Relaxed structures: Cu9In4 with Pt on 4 of 36 Cu sites

The cell and atoms relaxed within their starting symmetry. The learned potential PET-MAD chose the sites of any additives.

The crystal (Cu32In16Pt4), relaxed in r2SCAN:
{"group": "P-43m", "cell": {"a": 9.153}, "sites": [["Cu", "4e", 0.0969, 0.0969, 0.0969], ["Cu", "4e", 0.169, 0.169, 0.831], ["Cu", "6f", 0, 0, 0.3474], ["Cu", "6g", 0.1399, 0.5, 0.5], ["Cu", "12i", 0.1678, 0.1678, 0.5274], ["In", "4e", 0.3615, 0.3615, 0.6385], ["In", "12i", 0.0346, 0.3086, 0.3086], ["Pt", "4e", 0.3355, 0.3355, 0.3355]]}
